Relaxed point defects in MgGeO3 (R3c)

Each is one defect in a periodic cell, named by the atoms that it adds and removes. Nearby atoms may have rearranged, and its site needn't be the most stable one. Unless it was free, the lattice is the bulk crystal's, which may come from another functional.

One O vacancy (Ge16Mg16O47, charge +2), loosely relaxed in r2SCAN:
79
Lattice="-4.9905 -8.6437 0 -9.9809 0 0 -4.9905 -2.8812 -8.7643" pbc="T T T"
O -15.593 -10.008 -7.865
O -13.505 -8.484 -7.864
O -8.572 -8.534 -7.892
O -10.833 -7.519 -7.886
O -15.878 -7.429 -7.86
O -13.083 -5.692 -7.884
O -8.098 -5.686 -7.875
O -10.998 -4.156 -7.877
O -5.958 -4.145 -7.903
O -13.391 -3.098 -7.908
O -8.364 -3.108 -7.88
Mg -17.488 -10.094 -7.196
Mg -14.972 -5.77 -7.163
Mg -9.987 -5.731 -7.197
Mg -12.638 -10.08 -7.113
Ge -15.013 -8.632 -6.574
Ge -12.474 -4.339 -6.571
Ge -7.506 -4.32 -6.572
Ge -9.913 -8.48 -6.466
O -9.047 -9.923 -5.754
O -11.579 -8.88 -5.784
O -6.854 -2.772 -5.752
O -16.634 -8.865 -5.683
O -14.375 -7.133 -5.671
O -9.293 -7.035 -5.658
O -11.46 -5.63 -5.698
O -6.478 -5.583 -5.689
O -14.089 -4.552 -5.683
O -9.115 -4.522 -5.684
O -11.89 -2.799 -5.704
O -13.997 -9.908 -5.648
Mg -12.482 -7.206 -4.995
Mg -10.004 -2.874 -5.006
Mg -4.994 -2.883 -5.001
Mg -7.44 -7.17 -4.947
Ge -17.456 -10.085 -4.39
Ge -14.962 -5.75 -4.393
Ge -9.97 -5.735 -4.371
Ge -7.493 -1.464 -4.375
O -13.071 -8.562 -3.515
O -8.097 -8.572 -3.491
O -10.973 -7.052 -3.512
O -5.993 -7.035 -3.477
O -13.363 -5.993 -3.465
O -8.354 -5.975 -3.467
O -10.619 -4.244 -3.503
O -5.595 -4.243 -3.487
O -8.478 -2.775 -3.529
O -3.506 -2.714 -3.52
O -10.856 -1.671 -3.497
O -5.873 -1.654 -3.506
Mg -14.965 -8.64 -2.905
Mg -9.98 -8.637 -2.785
Mg -12.484 -4.31 -2.799
Mg -7.465 -4.333 -2.78
Ge -12.466 -7.203 -2.209
Ge -7.493 -7.206 -2.195
Ge -9.976 -2.942 -2.243
Ge -4.983 -2.862 -2.222
O -9.259 -1.435 -1.418
O -11.484 -8.488 -1.305
O -6.46 -8.496 -1.255
O -14.142 -7.448 -1.274
O -9.103 -7.433 -1.293
O -11.88 -5.697 -1.287
O -8.965 -4.201 -1.311
O -3.947 -4.12 -1.317
O -6.578 -3.154 -1.291
O -11.568 -3.096 -1.297
O -4.391 -1.362 -1.305
O -6.849 -5.757 -1.229
Mg -4.935 -5.676 -0.737
Mg -9.992 -5.767 -0.598
Mg -7.403 -1.486 -0.617
Mg -2.523 -1.453 -0.604
Ge -9.883 -0.243 -0.213
Ge -9.987 -8.632 -0.012
Ge -12.475 -4.315 -0.016
Ge -7.499 -4.344 -0.004

One O vacancy (Ge16Mg16O47, charge +1, atomic moments summing to 0.7 μB), loosely relaxed in r2SCAN:
79
Lattice="-4.9905 -8.6437 0 -9.9809 0 0 -4.9905 -2.8812 -8.7643" pbc="T T T"
O -15.592 -10.012 -7.874
O -13.489 -8.5 -7.877
O -8.549 -8.539 -7.894
O -10.83 -7.512 -7.893
O -15.871 -7.435 -7.869
O -13.075 -5.711 -7.872
O -8.117 -5.708 -7.881
O -10.981 -4.168 -7.885
O -6.012 -4.215 -7.884
O -13.342 -3.127 -7.876
O -8.363 -3.109 -7.893
Mg -17.475 -10.104 -7.189
Mg -14.964 -5.779 -7.17
Mg -9.988 -5.742 -7.192
Mg -12.564 -10.093 -7.149
Ge -14.994 -8.647 -6.581
Ge -12.473 -4.326 -6.58
Ge -7.485 -4.333 -6.59
Ge -9.912 -8.513 -6.493
O -11.575 -8.878 -5.775
O -13.974 -9.929 -5.675
O -9.027 -9.933 -5.747
O -16.619 -8.871 -5.692
O -14.363 -7.143 -5.688
O -9.306 -7.056 -5.67
O -11.456 -5.62 -5.699
O -6.478 -5.604 -5.68
O -14.093 -4.554 -5.689
O -9.1 -4.525 -5.685
O -11.868 -2.805 -5.684
O -6.854 -2.786 -5.736
Mg -12.478 -7.204 -5.002
Mg -7.445 -7.184 -4.958
Mg -9.986 -2.875 -4.983
Mg -4.99 -2.887 -4.996
Ge -17.45 -10.084 -4.389
Ge -14.964 -5.758 -4.395
Ge -9.971 -5.731 -4.377
Ge -7.492 -1.457 -4.386
O -13.079 -8.569 -3.525
O -8.117 -8.568 -3.524
O -10.972 -7.052 -3.519
O -5.987 -7.043 -3.488
O -13.344 -5.98 -3.504
O -8.354 -5.974 -3.477
O -10.601 -4.235 -3.494
O -5.604 -4.243 -3.491
O -8.479 -2.742 -3.494
O -3.501 -2.719 -3.517
O -10.848 -1.657 -3.493
O -5.869 -1.657 -3.514
Mg -14.963 -8.636 -2.809
Mg -9.985 -8.642 -2.792
Mg -12.476 -4.311 -2.804
Mg -7.476 -4.325 -2.781
Ge -12.465 -7.199 -2.217
Ge -7.501 -7.211 -2.205
Ge -9.979 -2.886 -2.2
Ge -4.988 -2.87 -2.216
O -11.482 -8.496 -1.314
O -6.513 -8.509 -1.329
O -14.098 -7.414 -1.328
O -9.12 -7.426 -1.312
O -11.864 -5.69 -1.303
O -6.857 -5.739 -1.254
O -8.972 -4.179 -1.303
O -3.966 -4.148 -1.323
O -11.594 -3.106 -1.306
O -6.593 -3.129 -1.292
O -9.35 -1.372 -1.313
O -4.381 -1.366 -1.317
Mg -4.946 -5.719 -0.706
Mg -9.988 -5.764 -0.602
Mg -7.471 -1.455 -0.603
Mg -2.51 -1.454 -0.609
Ge -9.987 -8.64 -0.021
Ge -12.477 -4.323 -0.023
Ge -7.493 -4.34 -0.011
Ge -9.974 -0.061 -0.043

One Mg vacancy (Ge16Mg15O48, charge -2), relaxed in r2SCAN:
79
Lattice="-4.9905 -8.6437 0 -9.9809 0 0 -4.9905 -2.8812 -8.7643" pbc="T T T"
O -15.592 -10.012 -7.897
O -10.597 -10 -7.901
O -13.473 -8.494 -7.897
O -8.479 -8.497 -7.901
O -15.85 -7.42 -7.896
O -10.854 -7.43 -7.878
O -13.101 -5.692 -7.902
O -8.098 -5.679 -7.878
O -10.99 -4.171 -7.878
O -5.999 -4.175 -7.901
O -13.346 -3.106 -7.901
O -8.363 -3.092 -7.902
Mg -17.471 -10.089 -7.168
Mg -12.471 -10.085 -7.168
Mg -14.974 -5.758 -7.168
Mg -9.981 -5.762 -7.193
Ge -9.964 -8.679 -6.56
Ge -14.972 -8.645 -6.584
Ge -12.517 -4.321 -6.562
Ge -7.464 -4.289 -6.562
O -13.976 -9.928 -5.706
O -8.935 -9.901 -5.702
O -16.583 -8.867 -5.704
O -11.595 -8.862 -5.692
O -14.359 -7.142 -5.706
O -9.35 -7.123 -5.703
O -11.474 -5.629 -5.702
O -6.493 -5.61 -5.693
O -14.089 -4.603 -5.703
O -9.12 -4.539 -5.703
O -11.858 -2.82 -5.694
O -6.921 -2.788 -5.703
Mg -12.497 -7.214 -4.991
Mg -7.465 -7.214 -4.991
Mg -9.981 -2.858 -4.991
Ge -9.981 -5.761 -4.419
Ge -4.986 -5.656 -4.414
Ge -7.397 -1.498 -4.415
Ge -2.588 -1.488 -4.416
O -13.082 -8.585 -3.518
O -8.106 -8.559 -3.507
O -10.974 -7.055 -3.513
O -5.982 -7.035 -3.518
O -13.343 -5.985 -3.507
O -8.364 -5.974 -3.513
O -10.605 -4.252 -3.513
O -8.493 -2.738 -3.507
O -10.877 -1.661 -3.518
O -5.635 -4.304 -3.394
O -3.432 -2.724 -3.393
O -5.906 -1.607 -3.391
Mg -14.971 -8.644 -2.833
Mg -9.976 -8.634 -2.783
Mg -12.472 -4.33 -2.783
Mg -7.496 -4.321 -2.783
Ge -4.991 -2.88 -2.34
Ge -12.485 -7.211 -2.225
Ge -7.475 -7.206 -2.226
Ge -9.984 -2.87 -2.226
O -11.486 -8.475 -1.296
O -6.483 -8.504 -1.323
O -14.106 -7.423 -1.323
O -9.105 -7.417 -1.324
O -11.851 -5.698 -1.325
O -6.88 -5.711 -1.297
O -8.99 -4.176 -1.324
O -3.981 -4.161 -1.302
O -11.579 -3.105 -1.296
O -6.607 -3.119 -1.302
O -9.356 -1.364 -1.323
O -4.387 -1.368 -1.303
Mg -9.981 -5.762 -0.603
Mg -4.991 -5.743 -0.614
Mg -7.469 -1.449 -0.615
Mg -2.511 -1.449 -0.615
Ge -14.972 -8.643 -0.007
Ge -7.473 -4.317 -0.024
Ge -2.506 -4.312 -0.024
Ge -4.993 -0.013 -0.024

One Mg vacancy (Ge16Mg15O48, charge -1, atomic moments summing to 0.9 μB), loosely relaxed in r2SCAN:
79
Lattice="-4.9905 -8.6437 0 -9.9809 0 0 -4.9905 -2.8812 -8.7643" pbc="T T T"
O -15.59 -10.012 -7.898
O -10.594 -10.001 -7.891
O -13.475 -8.49 -7.897
O -8.483 -8.497 -7.895
O -15.851 -7.424 -7.895
O -10.858 -7.425 -7.883
O -13.099 -5.691 -7.895
O -8.098 -5.684 -7.88
O -10.987 -4.169 -7.88
O -5.999 -4.173 -7.892
O -13.348 -3.108 -7.891
O -8.361 -3.097 -7.896
Mg -17.467 -10.092 -7.184
Mg -12.472 -10.08 -7.185
Mg -14.98 -5.761 -7.184
Mg -9.981 -5.761 -7.193
Ge -9.982 -8.658 -6.579
Ge -14.973 -8.646 -6.603
Ge -12.495 -4.317 -6.576
Ge -7.47 -4.308 -6.574
O -13.975 -9.928 -5.705
O -8.924 -9.874 -5.698
O -16.587 -8.871 -5.701
O -11.598 -8.863 -5.691
O -14.366 -7.141 -5.697
O -9.356 -7.126 -5.702
O -11.473 -5.624 -5.701
O -6.488 -5.611 -5.69
O -14.076 -4.625 -5.701
O -9.115 -4.543 -5.7
O -11.862 -2.816 -5.69
O -6.935 -2.789 -5.699
Mg -12.493 -7.208 -4.988
Mg -7.473 -7.211 -4.988
Mg -9.98 -2.866 -4.989
Ge -9.982 -5.761 -4.412
Ge -4.997 -5.681 -4.401
Ge -7.421 -1.478 -4.411
Ge -2.56 -1.485 -4.399
O -13.083 -8.583 -3.513
O -8.1 -8.564 -3.506
O -10.979 -7.052 -3.51
O -5.985 -7.038 -3.511
O -13.352 -5.988 -3.506
O -8.365 -5.98 -3.509
O -10.601 -4.249 -3.509
O -8.491 -2.73 -3.507
O -10.872 -1.661 -3.513
O -5.632 -4.293 -3.409
O -3.441 -2.728 -3.407
O -5.893 -1.614 -3.417
Mg -14.971 -8.643 -2.82
Mg -9.969 -8.626 -2.787
Mg -12.47 -4.339 -2.786
Mg -7.503 -4.319 -2.79
Ge -4.986 -2.883 -2.312
Ge -12.484 -7.211 -2.22
Ge -7.475 -7.205 -2.219
Ge -9.984 -2.871 -2.22
O -11.481 -8.484 -1.306
O -6.482 -8.499 -1.316
O -14.102 -7.427 -1.315
O -9.102 -7.419 -1.32
O -11.855 -5.699 -1.32
O -6.875 -5.702 -1.303
O -8.986 -4.172 -1.321
O -3.984 -4.166 -1.305
O -11.586 -3.106 -1.301
O -6.606 -3.107 -1.311
O -9.361 -1.366 -1.316
O -4.384 -1.37 -1.308
Mg -9.981 -5.761 -0.613
Mg -4.99 -5.749 -0.616
Mg -7.476 -1.445 -0.613
Mg -2.506 -1.447 -0.616
Ge -14.972 -8.644 -0.005
Ge -7.478 -4.314 -0.028
Ge -2.506 -4.316 -0.025
Ge -4.989 -0.012 -0.027

One Ge vacancy (Ge15Mg16O48, charge -4), loosely relaxed in r2SCAN:
79
Lattice="-4.9905 -8.6437 0 -9.9809 0 0 -4.9905 -2.8812 -8.7643" pbc="T T T"
O -8.479 -8.546 -7.957
O -13.139 -5.669 -7.956
O -8.32 -3.074 -7.956
O -15.59 -10.002 -7.896
O -10.607 -10.016 -7.905
O -13.482 -8.504 -7.896
O -15.836 -7.428 -7.895
O -10.859 -7.393 -7.878
O -8.127 -5.708 -7.877
O -10.951 -4.188 -7.878
O -5.98 -4.18 -7.905
O -13.35 -3.093 -7.904
Mg -17.449 -10.075 -7.186
Mg -12.494 -10.079 -7.185
Mg -14.969 -5.785 -7.185
Mg -9.98 -5.765 -6.819
Ge -9.973 -8.675 -6.602
Ge -14.971 -8.646 -6.582
Ge -12.503 -4.316 -6.6
Ge -7.464 -4.304 -6.6
O -14.004 -9.99 -5.718
O -8.975 -10.01 -5.741
O -11.636 -8.878 -5.716
O -16.62 -8.813 -5.719
O -9.37 -7.293 -5.739
O -14.29 -7.138 -5.718
O -6.458 -5.643 -5.715
O -11.607 -5.532 -5.74
O -14.159 -4.514 -5.741
O -8.964 -4.474 -5.737
O -11.845 -2.777 -5.717
O -6.805 -2.774 -5.742
Mg -4.988 -2.883 -4.969
Mg -12.303 -7.112 -4.922
Mg -7.654 -7.1 -4.92
Mg -9.984 -3.077 -4.922
Ge -17.446 -10.08 -4.421
Ge -12.49 -10.072 -4.421
Ge -14.975 -5.784 -4.421
O -13.154 -8.611 -3.522
O -8.098 -8.629 -3.499
O -5.925 -7.088 -3.521
O -13.403 -5.959 -3.499
O -5.641 -4.244 -3.524
O -3.479 -2.766 -3.524
O -8.436 -2.701 -3.499
O -10.859 -1.588 -3.522
O -5.844 -1.634 -3.524
O -11.109 -7.114 -3.365
O -8.249 -6.066 -3.362
O -10.582 -4.11 -3.365
Mg -14.97 -8.645 -2.81
Mg -9.97 -8.557 -2.841
Mg -12.402 -4.378 -2.842
Mg -7.566 -4.359 -2.84
Ge -12.446 -7.234 -2.208
Ge -7.475 -7.165 -2.207
Ge -10.018 -2.895 -2.207
Ge -4.989 -2.883 -2.229
O -6.476 -8.491 -1.319
O -9.103 -7.463 -1.276
O -14.094 -7.437 -1.32
O -11.887 -5.678 -1.276
O -8.949 -4.156 -1.275
O -3.994 -4.175 -1.344
O -6.606 -3.101 -1.344
O -9.369 -1.37 -1.321
O -4.368 -1.378 -1.344
O -11.501 -8.541 -1.235
O -6.814 -5.696 -1.234
O -11.624 -3.061 -1.235
Mg -9.979 -5.764 -0.689
Mg -4.959 -5.743 -0.605
Mg -7.481 -1.478 -0.605
Mg -2.525 -1.427 -0.605
Ge -14.969 -8.646 -0.039
Ge -7.469 -4.32 -0.017
Ge -2.504 -4.312 -0.018
Ge -4.994 -0.017 -0.018

One Ge vacancy (Ge15Mg16O48, charge -3, atomic moments summing to 0.9 μB), loosely relaxed in r2SCAN:
79
Lattice="-4.9905 -8.6437 0 -9.9809 0 0 -4.9905 -2.8812 -8.7643" pbc="T T T"
O -8.475 -8.551 -7.96
O -13.145 -5.672 -7.961
O -8.32 -3.066 -7.961
O -15.587 -10.004 -7.893
O -10.607 -10.015 -7.902
O -13.482 -8.499 -7.891
O -15.84 -7.43 -7.891
O -10.859 -7.398 -7.882
O -8.123 -5.707 -7.882
O -10.955 -4.184 -7.882
O -5.982 -4.181 -7.902
O -13.349 -3.094 -7.902
Mg -17.449 -10.079 -7.184
Mg -12.491 -10.076 -7.184
Mg -14.972 -5.784 -7.183
Mg -9.98 -5.764 -6.831
Ge -9.973 -8.674 -6.602
Ge -14.971 -8.646 -6.576
Ge -12.504 -4.316 -6.601
Ge -7.463 -4.304 -6.599
O -13.999 -9.98 -5.706
O -8.974 -10.007 -5.735
O -11.632 -8.876 -5.709
O -16.613 -8.822 -5.706
O -9.369 -7.289 -5.739
O -14.3 -7.141 -5.706
O -6.46 -5.641 -5.708
O -11.606 -5.534 -5.741
O -14.157 -4.518 -5.734
O -8.967 -4.474 -5.74
O -11.846 -2.782 -5.71
O -6.81 -2.773 -5.735
Mg -12.33 -7.113 -4.955
Mg -7.638 -7.123 -4.954
Mg -9.972 -3.058 -4.953
Mg -4.989 -2.883 -4.971
Ge -17.455 -10.085 -4.426
Ge -12.482 -10.077 -4.424
Ge -14.976 -5.775 -4.423
O -13.124 -8.594 -3.516
O -8.09 -8.619 -3.495
O -5.953 -7.072 -3.514
O -13.398 -5.969 -3.494
O -5.633 -4.245 -3.519
O -3.482 -2.759 -3.518
O -8.449 -2.7 -3.493
O -10.858 -1.629 -3.518
O -5.849 -1.64 -3.519
O -11.105 -7.123 -3.388
O -8.235 -6.052 -3.388
O -10.594 -4.115 -3.384
Mg -14.971 -8.648 -2.815
Mg -9.963 -8.59 -2.831
Mg -12.435 -4.366 -2.829
Mg -7.539 -4.334 -2.828
Ge -12.467 -7.219 -2.191
Ge -7.475 -7.187 -2.193
Ge -9.998 -2.885 -2.189
Ge -4.989 -2.884 -2.222
O -11.496 -8.525 -1.253
O -6.474 -8.504 -1.321
O -14.106 -7.434 -1.32
O -9.111 -7.446 -1.298
O -11.871 -5.679 -1.295
O -8.959 -4.171 -1.293
O -3.99 -4.176 -1.34
O -11.614 -3.072 -1.251
O -6.609 -3.104 -1.34
O -9.361 -1.361 -1.321
O -4.369 -1.373 -1.341
O -6.829 -5.699 -1.249
Mg -9.979 -5.764 -0.644
Mg -4.969 -5.742 -0.604
Mg -7.474 -1.469 -0.604
Mg -2.522 -1.437 -0.603
Ge -14.971 -8.646 -0.03
Ge -7.469 -4.318 -0.011
Ge -2.507 -4.314 -0.012
Ge -4.991 -0.017 -0.013

One interstitial O atom (Ge16Mg16O49, charge -2), loosely relaxed in r2SCAN:
81
Lattice="-4.9905 -8.6437 0 -9.9809 0 0 -4.9905 -2.8812 -8.7643" pbc="T T T"
Ge -9.961 -2.904 -8.744
Ge -4.994 -2.88 -8.748
Ge -7.481 -6.992 -8.433
O -8.506 -5.496 -8.177
O -15.676 -7.588 -8.055
O -15.586 -10.064 -7.859
O -10.577 -9.994 -7.871
O -13.411 -8.524 -7.882
O -10.855 -7.433 -7.863
O -13.105 -5.701 -7.867
O -11.018 -4.164 -7.859
O -13.358 -3.097 -7.855
O -8.461 -8.465 -7.81
O -5.986 -4.167 -7.846
O -8.363 -3.073 -7.835
Mg -17.456 -10.079 -7.16
Mg -12.456 -10.102 -7.153
Mg -14.993 -5.833 -7.226
Mg -10.076 -5.751 -7.126
O -6.94 -6.239 -6.745
Ge -14.964 -8.651 -6.631
Ge -9.979 -8.635 -6.552
Ge -12.522 -4.317 -6.562
Ge -7.47 -4.439 -6.471
O -13.979 -9.914 -5.675
O -8.988 -9.943 -5.66
O -16.581 -8.878 -5.685
O -11.613 -8.841 -5.686
O -14.431 -7.101 -5.69
O -9.388 -7.119 -5.657
O -11.531 -5.613 -5.664
O -9.159 -4.56 -5.655
O -14.16 -4.539 -5.683
O -11.863 -2.817 -5.675
O -6.865 -2.753 -5.704
Mg -12.538 -7.204 -4.978
Mg -7.433 -7.108 -5.016
Mg -9.977 -2.872 -4.968
O -6.673 -5.122 -4.856
Mg -5.001 -2.877 -4.882
Ge -17.44 -10.07 -4.377
Ge -12.46 -10.083 -4.392
Ge -10.012 -5.777 -4.356
Ge -4.999 -5.698 -4.292
O -13.112 -8.572 -3.493
O -8.079 -8.546 -3.509
O -11.006 -7.104 -3.536
O -13.346 -5.987 -3.497
O -10.618 -4.244 -3.468
O -8.471 -2.742 -3.494
O -10.822 -1.657 -3.481
O -5.875 -1.638 -3.49
O -5.971 -7.076 -3.443
O -8.478 -6.027 -3.367
O -3.41 -2.698 -3.444
O -5.391 -4.161 -3.267
Mg -7.378 -4.364 -2.954
Mg -14.96 -8.654 -2.76
Mg -9.971 -8.643 -2.805
Mg -12.456 -4.346 -2.643
Ge -12.457 -7.229 -2.188
Ge -7.477 -7.208 -2.195
Ge -9.954 -2.896 -2.173
Ge -4.898 -2.891 -2.057
O -11.82 -5.782 -1.356
O -4.358 -1.289 -1.366
O -11.47 -8.535 -1.303
O -6.474 -8.502 -1.283
O -9.082 -7.46 -1.282
O -14.09 -7.443 -1.279
O -6.817 -5.695 -1.321
O -8.916 -4.185 -1.334
O -9.338 -1.372 -1.286
O -3.894 -4.205 -1.236
O -11.541 -3.078 -1.208
O -6.572 -3.088 -1.244
Mg -9.968 -5.808 -0.704
Mg -4.921 -5.746 -0.572
Mg -7.475 -1.448 -0.576
Mg -2.504 -1.394 -0.571
Ge -7.467 -4.339 -0.041

One interstitial O atom (Ge16Mg16O49, charge -1, atomic moments summing to 0.9 μB), loosely relaxed in r2SCAN:
81
Lattice="-4.9905 -8.6437 0 -9.9809 0 0 -4.9905 -2.8812 -8.7643" pbc="T T T"
Ge -9.964 -2.903 -8.734
Ge -4.991 -2.88 -8.745
O -8.345 -5.73 -8.208
O -15.786 -7.521 -7.999
O -15.582 -10.044 -7.851
O -10.6 -10.001 -7.868
O -13.458 -8.489 -7.868
O -8.48 -8.524 -7.852
O -10.856 -7.432 -7.868
O -13.111 -5.693 -7.856
O -10.991 -4.182 -7.859
O -13.352 -3.103 -7.857
O -5.983 -4.15 -7.834
O -8.35 -3.13 -7.817
Mg -12.479 -10.074 -7.161
Mg -15.013 -5.805 -7.219
Mg -9.983 -5.771 -7.155
Mg -17.463 -10.094 -7.148
Ge -14.988 -8.639 -6.599
Ge -9.981 -8.642 -6.562
O -6.969 -6.058 -6.567
Ge -12.504 -4.329 -6.562
Ge -7.457 -4.295 -6.437
O -13.978 -9.907 -5.676
O -8.986 -9.935 -5.661
O -16.601 -8.86 -5.679
O -11.614 -8.832 -5.679
O -14.446 -7.086 -5.683
O -9.388 -7.134 -5.652
O -11.499 -5.621 -5.673
O -14.134 -4.542 -5.66
O -9.136 -4.547 -5.676
O -11.862 -2.818 -5.676
O -6.843 -2.708 -5.688
Mg -12.525 -7.198 -4.99
Mg -7.472 -7.134 -4.965
Mg -9.978 -2.87 -4.978
O -6.615 -5.109 -4.862
Mg -4.982 -2.866 -4.888
Ge -17.443 -10.062 -4.376
Ge -12.456 -10.057 -4.373
Ge -10.005 -5.783 -4.368
Ge -4.967 -5.711 -4.274
O -13.114 -8.559 -3.487
O -8.083 -8.553 -3.481
O -11.003 -7.081 -3.487
O -13.316 -5.993 -3.496
O -10.594 -4.248 -3.497
O -8.459 -2.739 -3.501
O -3.434 -2.684 -3.457
O -10.819 -1.653 -3.501
O -5.869 -1.627 -3.467
O -5.966 -7.07 -3.432
O -8.46 -6.03 -3.383
O -5.429 -4.157 -3.293
Mg -7.405 -4.361 -2.884
Mg -14.966 -8.658 -2.753
Mg -9.966 -8.638 -2.775
Mg -12.453 -4.314 -2.779
Ge -12.464 -7.22 -2.186
Ge -7.481 -7.22 -2.176
Ge -9.945 -2.891 -2.199
Ge -4.927 -2.881 -2.087
O -3.934 -4.274 -1.352
O -11.47 -8.507 -1.284
O -6.479 -8.514 -1.272
O -14.088 -7.435 -1.283
O -11.832 -5.724 -1.319
O -6.852 -5.699 -1.304
O -8.931 -4.177 -1.322
O -11.545 -3.104 -1.304
O -9.343 -1.374 -1.289
O -4.351 -1.326 -1.312
O -9.084 -7.459 -1.248
O -6.584 -3.09 -1.246
Mg -9.949 -5.783 -0.641
Mg -4.983 -5.771 -0.578
Mg -2.475 -1.459 -0.554
Mg -7.478 -1.44 -0.574
Ge -12.492 -4.346 -0.015
Ge -7.475 -4.316 -0.019

One interstitial Mg atom (Ge16Mg17O48, charge +2), loosely relaxed in r2SCAN:
81
Lattice="-4.9905 -8.6437 0 -9.9809 0 0 -4.9905 -2.8812 -8.7643" pbc="T T T"
O -15.579 -10 -7.891
O -13.441 -8.509 -7.935
O -15.823 -7.442 -7.928
O -8.124 -5.678 -7.935
O -13.057 -5.649 -7.927
O -10.961 -4.161 -7.89
O -6.009 -4.15 -7.927
O -13.324 -3.054 -7.935
O -8.348 -3.082 -7.89
O -10.569 -10.046 -7.766
O -8.436 -8.441 -7.768
O -10.897 -7.397 -7.765
Mg -14.958 -5.749 -7.416
Mg -17.445 -10.072 -7.155
Mg -12.468 -10.077 -7.154
Mg -9.969 -5.742 -7.154
Ge -14.957 -8.655 -6.629
Ge -12.441 -4.296 -6.628
Ge -7.493 -4.296 -6.629
Ge -9.967 -8.631 -6.408
O -14.28 -7.11 -5.83
O -6.492 -5.656 -5.829
O -14.12 -4.483 -5.83
O -13.954 -9.908 -5.685
O -16.547 -8.858 -5.676
O -11.472 -5.571 -5.675
O -9.081 -4.541 -5.685
O -11.856 -2.802 -5.686
O -6.873 -2.822 -5.675
O -8.948 -9.927 -5.629
O -11.6 -8.864 -5.628
O -9.352 -7.103 -5.628
Mg -12.454 -7.173 -4.992
Mg -7.462 -7.205 -4.993
Mg -9.966 -2.867 -5.003
Mg -4.994 -2.867 -4.994
Ge -14.957 -5.749 -4.761
Ge -12.48 -10.068 -4.383
Ge -9.955 -5.735 -4.384
Ge -12.455 -1.444 -4.384
O -5.902 -7.013 -3.581
O -13.4 -5.916 -3.586
O -5.607 -4.31 -3.58
O -8.071 -8.555 -3.496
O -13.09 -8.525 -3.477
O -10.976 -7.027 -3.494
O -8.317 -5.974 -3.477
O -10.549 -4.233 -3.488
O -8.489 -2.689 -3.488
O -3.501 -2.742 -3.479
O -10.859 -1.678 -3.488
O -5.859 -1.661 -3.495
Mg -14.977 -8.673 -2.838
Mg -9.964 -8.631 -2.801
Mg -12.416 -4.305 -2.841
Mg -7.497 -4.271 -2.838
Mg -4.971 -5.748 -2.4
Ge -12.417 -7.22 -2.2
Ge -7.515 -7.211 -2.203
Ge -9.967 -2.868 -2.205
Ge -4.974 -2.818 -2.205
O -11.452 -8.496 -1.312
O -6.454 -8.459 -1.335
O -9.104 -7.413 -1.312
O -14.123 -7.272 -1.331
O -11.871 -5.677 -1.337
O -6.71 -5.713 -1.331
O -4.077 -4.267 -1.331
O -8.939 -4.162 -1.311
O -11.603 -3.113 -1.311
O -6.584 -3.115 -1.334
O -9.359 -1.334 -1.312
O -4.35 -1.346 -1.312
Mg -9.973 -5.751 -0.634
Mg -7.466 -1.432 -0.633
Mg -2.478 -1.42 -0.635
Mg -4.979 -5.745 -0.157
Ge -9.966 -8.631 -0.005
Ge -4.986 -8.63 -0.008
Ge -12.456 -4.317 -0.008
Ge -7.467 -4.297 -0.007

One interstitial Ge atom (Ge17Mg16O48, charge +4), loosely relaxed in r2SCAN:
81
Lattice="-4.9905 -8.6437 0 -9.9809 0 0 -4.9905 -2.8812 -8.7643" pbc="T T T"
Ge -14.94 -11.502 -8.709
Ge -17.46 -7.244 -8.707
Ge -12.511 -7.189 -8.709
O -10.624 -10.079 -7.913
O -5.914 -4.161 -7.916
O -13.403 -3.041 -7.92
O -15.535 -10.009 -7.827
O -13.503 -8.451 -7.827
O -8.528 -8.539 -7.785
O -15.871 -7.47 -7.826
O -10.875 -7.416 -7.843
O -8.096 -5.708 -7.841
O -13.108 -5.628 -7.786
O -10.966 -4.16 -7.841
O -8.303 -3.119 -7.786
Mg -17.395 -10.081 -7.218
Mg -12.516 -10.028 -7.215
Mg -15 -5.827 -7.214
Mg -9.979 -5.764 -7.107
Mg -4.99 -2.881 -6.794
Ge -14.971 -8.644 -6.555
Ge -10.025 -8.583 -6.562
Ge -7.519 -4.388 -6.557
Ge -12.399 -4.321 -6.557
O -13.942 -9.95 -5.66
O -16.618 -8.887 -5.662
O -11.616 -8.896 -5.68
O -14.354 -7.103 -5.661
O -6.451 -5.612 -5.678
O -11.876 -2.786 -5.68
O -9.15 -10.117 -5.59
O -9.382 -7.144 -5.637
O -11.47 -5.596 -5.637
O -9.089 -4.56 -5.638
O -14.165 -4.308 -5.592
O -6.626 -2.872 -5.593
Mg -12.46 -7.188 -4.971
Mg -7.506 -7.2 -4.972
Mg -9.973 -2.904 -4.971
Ge -4.992 -2.879 -4.463
Ge -17.401 -10.067 -4.362
Ge -12.526 -10.036 -4.361
Ge -14.986 -5.831 -4.361
Ge -9.98 -5.764 -4.326
O -8.13 -8.598 -3.51
O -13.072 -8.534 -3.495
O -10.986 -7.051 -3.456
O -6.031 -7.054 -3.495
O -8.363 -5.991 -3.456
O -13.361 -5.943 -3.512
O -10.592 -4.247 -3.457
O -8.448 -2.743 -3.511
O -10.838 -1.699 -3.495
O -5.59 -4.245 -3.406
O -3.507 -2.719 -3.407
O -5.877 -1.674 -3.41
Mg -14.972 -8.646 -2.978
Mg -9.965 -8.615 -2.731
Mg -12.456 -4.353 -2.73
Mg -7.521 -4.326 -2.731
Ge -12.448 -7.201 -2.192
Ge -7.502 -7.184 -2.192
Ge -9.992 -2.908 -2.192
Ge -4.989 -2.888 -1.806
O -6.504 -8.546 -1.399
O -14.127 -7.384 -1.401
O -9.308 -1.366 -1.401
O -11.463 -8.49 -1.269
O -6.878 -5.688 -1.269
O -11.601 -3.119 -1.268
O -9.078 -7.445 -1.243
O -11.882 -5.709 -1.243
O -3.977 -4.221 -1.203
O -8.979 -4.142 -1.243
O -6.651 -3.093 -1.205
O -4.341 -1.344 -1.206
Mg -9.978 -5.764 -0.59
Mg -5.02 -5.791 -0.555
Mg -2.457 -1.454 -0.556
Mg -7.491 -1.403 -0.555
Ge -14.968 -8.647 -0.352
